Relaxed surfaces of PtCu8 (I4/mmm)

Miller indices refer to the conventional cell with roughly a = 7.7 Å, c = 3.6 Å. A slab's termination, or an adsorbate's site, needn't be the most stable one. Unless it was free, the lattice is the bulk crystal's, which may come from another functional.

A (110) slab (16 Cu and 2 Pt atoms), relaxed in r2SCAN:
18
Lattice="3.6421 0 0 1.821 5.4277 0 0 0 23.3512" pbc="T T F"
Cu 0 0 7.158
Cu 1.821 1.847 7.182
Cu 3.642 3.581 7.182
Pt 1.821 0 8.949
Cu 3.642 1.849 8.959
Cu 1.821 3.578 8.959
Cu 0 0 10.81
Cu 1.821 1.828 10.793
Cu 3.642 3.6 10.793
Cu 1.821 0 12.541
Cu 3.642 1.828 12.558
Cu 1.821 3.6 12.558
Pt 0 0 14.402
Cu 1.821 1.849 14.392
Cu 3.642 3.578 14.392
Cu 1.821 0 16.194
Cu 3.642 1.847 16.169
Cu 1.821 3.581 16.169

A (110) slab with H added as an adsorbate (48 Cu, 1 H and 6 Pt atoms), relaxed in r2SCAN with the first 27 atoms held:
55
Lattice="5.4631 5.4277 0 -5.4631 5.4277 0 0 0 23.3512" pbc="T T F"
Cu 0 0 5.908
Cu -1.821 1.847 5.932
Cu 1.821 1.847 5.932
Cu 0 3.581 5.932
Cu -1.821 5.428 5.908
Cu 1.821 5.428 5.908
Cu 0 7.274 5.932
Cu -1.821 9.009 5.932
Cu 1.821 9.009 5.932
Cu 0 1.849 7.709
Cu -1.821 3.578 7.709
Cu 1.821 3.578 7.709
Pt -3.642 5.428 7.699
Pt 0 5.428 7.699
Pt 3.642 5.428 7.699
Cu -1.821 7.277 7.709
Cu 1.821 7.277 7.709
Cu 0 9.006 7.709
Cu -1.821 1.828 9.543
Cu 1.821 1.828 9.543
Cu 0 3.6 9.543
Cu 0 7.256 9.543
Cu -1.821 9.027 9.543
Cu 1.821 9.027 9.543
Cu 0 0 9.56
Cu -1.821 5.428 9.56
Cu 1.821 5.428 9.56
Cu -0.004 1.834 11.302
Cu -1.819 3.604 11.308
Cu 1.82 3.606 11.305
Cu -3.639 5.424 11.284
Cu 0 5.428 11.294
Cu 3.639 5.432 11.284
Cu -1.82 7.249 11.305
Cu 1.819 7.251 11.308
Cu 0.004 9.022 11.302
Pt 0 0 13.139
Cu -1.82 1.855 13.13
Cu 1.812 1.854 13.109
Cu 0.011 3.588 13.149
Cu -0.011 7.268 13.149
Cu -1.812 9.001 13.109
Cu 1.82 9 13.13
Pt -1.832 5.441 13.161
Pt 1.832 5.415 13.161
Cu 0.019 1.853 14.902
Cu -1.814 3.58 14.907
Cu -3.669 5.376 14.94
Cu 0 5.428 14.935
Cu 3.669 5.48 14.94
Cu 1.814 7.276 14.907
Cu -0.019 9.003 14.902
Cu 1.888 3.612 14.975
Cu -1.888 7.243 14.975
H 2.732 2.714 16.044

A (110) slab with H added as an adsorbate (48 Cu, 1 H and 6 Pt atoms), relaxed in r2SCAN with the first 27 atoms held:
55
Lattice="5.4631 5.4277 0 -5.4631 5.4277 0 0 0 23.3512" pbc="T T F"
Cu 0 0 5.908
Cu -1.821 1.847 5.932
Cu 1.821 1.847 5.932
Cu 0 3.581 5.932
Cu -1.821 5.428 5.908
Cu 1.821 5.428 5.908
Cu 0 7.274 5.932
Cu -1.821 9.009 5.932
Cu 1.821 9.009 5.932
Cu 0 1.849 7.709
Cu -1.821 3.578 7.709
Cu 1.821 3.578 7.709
Pt -3.642 5.428 7.699
Pt 0 5.428 7.699
Pt 3.642 5.428 7.699
Cu -1.821 7.277 7.709
Cu 1.821 7.277 7.709
Cu 0 9.006 7.709
Cu -1.821 1.828 9.543
Cu 1.821 1.828 9.543
Cu 0 3.6 9.543
Cu 0 7.256 9.543
Cu -1.821 9.027 9.543
Cu 1.821 9.027 9.543
Cu 0 0 9.56
Cu -1.821 5.428 9.56
Cu 1.821 5.428 9.56
Cu 0.004 1.823 11.303
Cu -1.821 3.625 11.305
Cu 1.817 3.593 11.306
Cu -3.642 5.436 11.296
Cu 0 5.436 11.296
Cu 3.642 5.407 11.281
Cu -1.821 7.253 11.312
Cu 1.817 7.251 11.303
Cu 0.004 9.021 11.306
Cu -1.821 1.845 13.046
Cu -0.017 3.589 13.133
Cu -1.821 8.975 13.133
Cu 1.838 9.016 13.133
Cu 1.778 1.85 13.156
Pt -1.821 5.448 13.174
Pt 1.841 5.416 13.156
Pt 5.443 5.416 13.156
Cu 0.043 7.278 13.156
Cu 1.749 3.547 14.913
Cu -3.682 5.499 14.941
Cu 0.04 5.499 14.941
Cu -1.821 7.301 14.923
Cu 0.072 8.975 14.913
Cu -0.188 1.824 14.962
Cu -1.821 3.674 14.954
Cu 3.642 5.263 14.969
Cu 2.009 7.251 14.962
H -1.821 2.262 15.781

A (110) slab with H added as an adsorbate (48 Cu, 1 H and 6 Pt atoms), relaxed in r2SCAN with the first 27 atoms held:
55
Lattice="5.4631 5.4277 0 -5.4631 5.4277 0 0 0 23.3512" pbc="T T F"
Cu 0 0 5.908
Cu -1.821 1.847 5.932
Cu 1.821 1.847 5.932
Cu 0 3.581 5.932
Cu -1.821 5.428 5.908
Cu 1.821 5.428 5.908
Cu 0 7.274 5.932
Cu -1.821 9.009 5.932
Cu 1.821 9.009 5.932
Cu 0 1.849 7.709
Cu -1.821 3.578 7.709
Cu 1.821 3.578 7.709
Pt -3.642 5.428 7.699
Pt 0 5.428 7.699
Pt 3.642 5.428 7.699
Cu -1.821 7.277 7.709
Cu 1.821 7.277 7.709
Cu 0 9.006 7.709
Cu -1.821 1.828 9.543
Cu 1.821 1.828 9.543
Cu 0 3.6 9.543
Cu 0 7.256 9.543
Cu -1.821 9.027 9.543
Cu 1.821 9.027 9.543
Cu 0 0 9.56
Cu -1.821 5.428 9.56
Cu 1.821 5.428 9.56
Cu 0 1.85 11.298
Cu -1.817 3.606 11.306
Cu 1.817 3.606 11.306
Cu -3.627 5.428 11.279
Cu 0 5.428 11.321
Cu 3.627 5.428 11.279
Cu -1.817 7.249 11.306
Cu 1.817 7.249 11.306
Cu 0 9.005 11.298
Pt 0 0 13.064
Cu -1.82 1.854 13.13
Cu 1.82 1.854 13.13
Cu -1.82 9.001 13.13
Cu 1.82 9.001 13.13
Cu 0 3.578 13.157
Pt -1.849 5.428 13.174
Pt 1.849 5.428 13.174
Cu 0 7.278 13.157
Cu 0 1.818 14.932
Cu -1.825 3.573 14.917
Cu 1.825 3.573 14.917
Cu 0 5.428 14.938
Cu -1.825 7.283 14.917
Cu 1.825 7.283 14.917
Cu 0 9.037 14.932
Cu -3.691 5.428 14.968
Cu 3.691 5.428 14.968
H 0 0 15.529

A (110) slab with S added as an adsorbate (48 Cu, 6 Pt and 1 S atoms), relaxed in r2SCAN with the first 27 atoms held:
55
Lattice="5.4631 5.4277 0 -5.4631 5.4277 0 0 0 23.3512" pbc="T T F"
Cu 0 0 5.908
Cu -1.821 1.847 5.932
Cu 1.821 1.847 5.932
Cu 0 3.581 5.932
Cu -1.821 5.428 5.908
Cu 1.821 5.428 5.908
Cu 0 7.274 5.932
Cu -1.821 9.009 5.932
Cu 1.821 9.009 5.932
Cu 0 1.849 7.709
Cu -1.821 3.578 7.709
Cu 1.821 3.578 7.709
Pt -3.642 5.428 7.699
Pt 0 5.428 7.699
Pt 3.642 5.428 7.699
Cu -1.821 7.277 7.709
Cu 1.821 7.277 7.709
Cu 0 9.006 7.709
Cu -1.821 1.828 9.543
Cu 1.821 1.828 9.543
Cu 0 3.6 9.543
Cu 0 7.256 9.543
Cu -1.821 9.027 9.543
Cu 1.821 9.027 9.543
Cu 0 0 9.56
Cu -1.821 5.428 9.56
Cu 1.821 5.428 9.56
Cu 0 1.848 11.298
Cu -1.82 3.606 11.309
Cu 1.82 3.606 11.309
Cu -3.632 5.428 11.275
Cu 0 5.428 11.309
Cu 3.632 5.428 11.275
Cu -1.82 7.25 11.309
Cu 1.82 7.25 11.309
Cu 0 9.007 11.298
Pt 0 0 13.07
Cu -1.812 1.846 13.135
Cu 1.812 1.846 13.135
Cu -1.812 9.009 13.135
Cu 1.812 9.009 13.135
Cu 0 3.568 13.161
Pt -1.85 5.428 13.168
Pt 1.85 5.428 13.168
Cu 0 7.287 13.161
Cu -1.821 3.573 14.904
Cu 1.821 3.573 14.904
Cu 0 5.428 14.926
Cu -1.821 7.282 14.904
Cu 1.821 7.282 14.904
Cu 0 1.843 14.983
Cu -3.621 5.428 15.014
Cu 3.621 5.428 15.014
Cu 0 9.012 14.983
S 0 0 16.333

A (110) slab with S added as an adsorbate (48 Cu, 6 Pt and 1 S atoms), relaxed in r2SCAN with the first 27 atoms held:
55
Lattice="5.4631 5.4277 0 -5.4631 5.4277 0 0 0 23.3512" pbc="T T F"
Cu 0 0 5.908
Cu -1.821 1.847 5.932
Cu 1.821 1.847 5.932
Cu 0 3.581 5.932
Cu -1.821 5.428 5.908
Cu 1.821 5.428 5.908
Cu 0 7.274 5.932
Cu -1.821 9.009 5.932
Cu 1.821 9.009 5.932
Cu 0 1.849 7.709
Cu -1.821 3.578 7.709
Cu 1.821 3.578 7.709
Pt -3.642 5.428 7.699
Pt 0 5.428 7.699
Pt 3.642 5.428 7.699
Cu -1.821 7.277 7.709
Cu 1.821 7.277 7.709
Cu 0 9.006 7.709
Cu -1.821 1.828 9.543
Cu 1.821 1.828 9.543
Cu 0 3.6 9.543
Cu 0 7.256 9.543
Cu -1.821 9.027 9.543
Cu 1.821 9.027 9.543
Cu 0 0 9.56
Cu -1.821 5.428 9.56
Cu 1.821 5.428 9.56
Cu -0.002 1.834 11.307
Cu -1.821 3.607 11.314
Cu 1.816 3.601 11.302
Cu -3.642 5.429 11.293
Cu 0 5.429 11.293
Cu 3.642 5.433 11.274
Cu -1.821 7.252 11.299
Cu 1.823 7.262 11.307
Cu 0.005 9.029 11.302
Cu -1.821 1.855 13.139
Cu 1.815 1.865 13.139
Cu 0.012 3.598 13.145
Pt 1.842 5.427 13.14
Pt 5.442 5.427 13.14
Cu 0.006 7.293 13.139
Cu -1.821 8.994 13.088
Cu 1.809 9.025 13.145
Pt -1.821 5.461 13.159
Cu -0.014 1.864 14.884
Cu -1.821 3.607 14.908
Cu -3.66 5.432 14.918
Cu 0.018 5.432 14.918
Cu 1.835 7.292 14.884
Cu 1.799 3.596 14.989
Cu 3.642 5.485 15.036
Cu -1.821 7.211 14.995
Cu 0.022 9.024 14.989
S -1.821 9.02 16.319
